Relaxed crystal structures

ScNbP (Pnma), relaxed in LDA:
{"group": "Pnma", "cell": {"a": 6.793, "b": 3.517, "c": 8.16}, "sites": [["Sc", "4c", 0.0402, 0.25, 0.1649], ["Nb", "4c", 0.1336, 0.25, 0.5576], ["P", "4c", 0.256, 0.25, 0.8583]]}
